Relaxed structures: Pbca HfO2(010) on P-3m1 Ge2Sb2Te5(0001)

3 cells of HfO2(010) on 5 of Ge2Sb2Te5(0001), with [10-1] along [1-100]; the film is strained by +2.1% and −3.1% in the plane and +0.7% along its normal. The learned potential PET-MAD placed the film on the substrate, for up to three pairs of terminations. DFT then relaxed up to 6 Å on each side of the interface, with the rest of the substrate held and the rest of the film rigid, and the same atoms of each slab alone.

The strained slab of Pbca HfO2(010) alone (48 Hf and 96 O atoms), relaxed in r2SCAN+rVV10:
144
Lattice="0 7.3495 0 -10.6082 -3.6748 0 0 0 33.6" pbc="T T F"
O -8.362 1.143 7.122
O -1.29 1.143 7.122
O -4.826 4.818 7.122
O -5.883 0.001 7.174
O -9.419 3.676 7.174
O -2.347 3.676 7.173
Hf -10.257 -2.161 8.148
Hf -6.281 -1.674 8.132
Hf -6.721 1.514 8.148
Hf -9.818 2.001 8.132
Hf -2.745 2.001 8.132
Hf -3.185 5.188 8.148
O -8.242 -1.821 8.983
O -10.149 -0.121 8.984
O -3.077 -0.121 8.984
O -4.706 1.853 8.983
O -6.613 3.554 8.984
O -1.17 5.528 8.983
O -6.606 -0.001 9.571
O -8.352 1.843 9.577
O -1.28 1.843 9.577
O -10.142 3.674 9.571
O -3.07 3.674 9.571
O -4.816 5.518 9.577
Hf -8.499 -0.182 10.428
Hf -1.427 -0.182 10.428
Hf -4.659 0.131 10.423
Hf -4.963 3.493 10.428
Hf -8.195 3.806 10.423
Hf -1.123 3.806 10.423
O -9.196 -1.872 11.374
O -10.085 0.877 11.389
O -3.013 0.877 11.389
O -5.66 1.803 11.374
O -6.549 4.552 11.389
O -2.124 5.478 11.374
O -4.79 -0.932 12.181
O -7.46 -0.02 12.195
O -0.388 -0.02 12.195
O -8.326 2.743 12.181
O -1.254 2.743 12.181
O -3.924 3.654 12.195
Hf -10.247 -1.976 13.131
Hf -6.47 -1.724 13.131
Hf -6.711 1.699 13.131
Hf -10.006 1.951 13.131
Hf -2.934 1.951 13.131
Hf -3.175 5.374 13.131
O -8.37 -1.906 14.072
O -10.055 0.006 14.058
O -2.983 0.006 14.058
O -4.834 1.769 14.072
O -6.519 3.681 14.058
O -1.298 5.443 14.072
O -6.534 0.012 14.511
O -8.385 1.774 14.527
O -1.313 1.774 14.527
O -10.07 3.686 14.511
O -2.998 3.686 14.511
O -4.849 5.449 14.527
Hf -8.432 -0.171 15.454
Hf -1.36 -0.172 15.454
Hf -4.658 0.083 15.453
Hf -4.896 3.503 15.454
Hf -8.194 3.758 15.453
Hf -1.122 3.758 15.453
O -7.456 -1.874 16.394
O -10.115 -0.958 16.401
O -3.043 -0.959 16.401
O -3.92 1.801 16.394
O -6.579 2.716 16.401
O -0.384 5.476 16.394
O -5.69 -0.036 17.207
O -8.346 0.88 17.2
O -1.274 0.88 17.2
O -9.226 3.639 17.207
O -2.154 3.639 17.207
O -4.81 4.555 17.2
Hf -10.199 -2.008 18.148
Hf -6.422 -1.755 18.148
Hf -6.663 1.667 18.148
Hf -9.958 1.92 18.148
Hf -2.886 1.92 18.148
Hf -3.127 5.342 18.148
O -8.299 -1.829 19.09
O -10.149 -0.064 19.074
O -3.077 -0.064 19.074
O -4.763 1.846 19.09
O -6.614 3.611 19.074
O -1.227 5.521 19.09
O -6.601 -0.068 19.527
O -8.288 1.842 19.544
O -1.216 1.842 19.544
O -10.137 3.607 19.527
O -3.065 3.607 19.527
O -4.752 5.517 19.544
Hf -8.477 -0.142 20.47
Hf -1.405 -0.142 20.47
Hf -4.701 0.114 20.47
Hf -4.941 3.533 20.47
Hf -8.237 3.788 20.47
Hf -1.165 3.788 20.47
O -9.216 -1.865 21.415
O -10.087 0.896 21.43
O -3.015 0.896 21.43
O -5.68 1.81 21.415
O -6.551 4.571 21.43
O -2.144 5.485 21.415
O -4.774 -0.966 22.215
O -7.419 -0.04 22.231
O -0.347 -0.04 22.231
O -8.31 2.708 22.215
O -1.238 2.708 22.215
O -3.883 3.635 22.231
Hf -10.267 -2.025 23.178
Hf -6.42 -1.706 23.181
Hf -6.73 1.65 23.178
Hf -9.956 1.968 23.181
Hf -2.884 1.968 23.181
Hf -3.194 5.324 23.178
O -8.369 -1.841 24.036
O -10.117 0.002 24.033
O -3.045 0.002 24.033
O -4.833 1.833 24.036
O -6.581 3.677 24.033
O -1.297 5.508 24.036
O -6.473 0.011 24.637
O -8.377 1.713 24.631
O -1.305 1.713 24.631
O -10.009 3.686 24.637
O -2.937 3.686 24.637
O -4.841 5.388 24.631
Hf -8.485 -0.332 25.455
Hf -1.413 -0.332 25.455
Hf -4.51 0.158 25.468
Hf -4.949 3.343 25.455
Hf -8.046 3.833 25.468
Hf -0.974 3.833 25.468
O -7.686 -1.843 26.457
O -10.126 -0.658 26.51
O -3.054 -0.658 26.51
O -4.15 1.831 26.457
O -6.59 3.016 26.51
O -0.614 5.506 26.457
